Relaxed crystal structures

Cu2CdGeTe3S (Cm), relaxed in HSE06:
{"group": "Cm", "cell": {"a": 8.495, "b": 8.569, "c": 7.137, "beta": 125.42}, "sites": [["Cu", "4b", 0, 0.2235, 0], ["Cd", "2a", 0.4737, 0, 0.4602], ["Ge", "2a", 0.0053, 0, 0.4662], ["Te", "2a", 0.6276, 0, 0.1936], ["Te", "4b", 0.1283, 0.2355, 0.7469], ["S", "2a", 0.0979, 0, 0.2225]]}

Cu2CdGeTeS3 (Cm), relaxed in HSE06:
{"group": "Cm", "cell": {"a": 8.089, "b": 8.005, "c": 6.718, "beta": 125.65}, "sites": [["Cu", "4b", 0, 0.2231, 0], ["Cd", "2a", 0.488, 0, 0.4584], ["Ge", "2a", 0.9664, 0, 0.4671], ["Te", "2a", 0.3544, 0, 0.7574], ["S", "2a", 0.8759, 0, 0.7265], ["S", "4b", 0.3506, 0.2766, 0.2131]]}

Ca3GeBr2 (Immm), relaxed in HSE06:
{"group": "Immm", "cell": {"a": 4.429, "b": 5.903, "c": 13.656}, "sites": [["Ca", "2a", 0, 0, 0], ["Ca", "4i", 0, 0, 0.3628], ["Ge", "2d", 0.5, 0, 0.5], ["Br", "4j", 0.5, 0, 0.1816]]}

Ca3GeBr2 (C2/m), relaxed in HSE06:
{"group": "C2/m", "cell": {"a": 7.65, "b": 13.223, "c": 7.587, "beta": 109.57}, "sites": [["Ge", "4g", 0, 0.1673, 0], ["Br", "2b", 0, 0.5, 0], ["Br", "2c", 0, 0, 0.5], ["Br", "4h", 0, 0.6523, 0.5], ["Ca", "4i", 0.209, 0, 0.2126], ["Ca", "8j", 0.2532, 0.3182, 0.2136]]}

Ag2CdGeSe4 (I-42m), relaxed in HSE06:
{"group": "I-42m", "cell": {"a": 5.902, "c": 12.243}, "sites": [["Ag", "4d", 0, 0.5, 0.25], ["Cd", "2a", 0, 0, 0], ["Ge", "2b", 0, 0, 0.5], ["Se", "8i", 0.2275, 0.2275, 0.3828]]}

Ag2CdGeSe4 (I-4), relaxed in HSE06:
{"group": "I-4", "cell": {"a": 6.082, "c": 11.568}, "sites": [["Ag", "2a", 0, 0, 0], ["Ag", "2c", 0, 0.5, 0.25], ["Ge", "2b", 0, 0, 0.5], ["Cd", "2d", 0, 0.5, 0.75], ["Se", "8g", 0.2283, 0.2267, 0.6167]]}
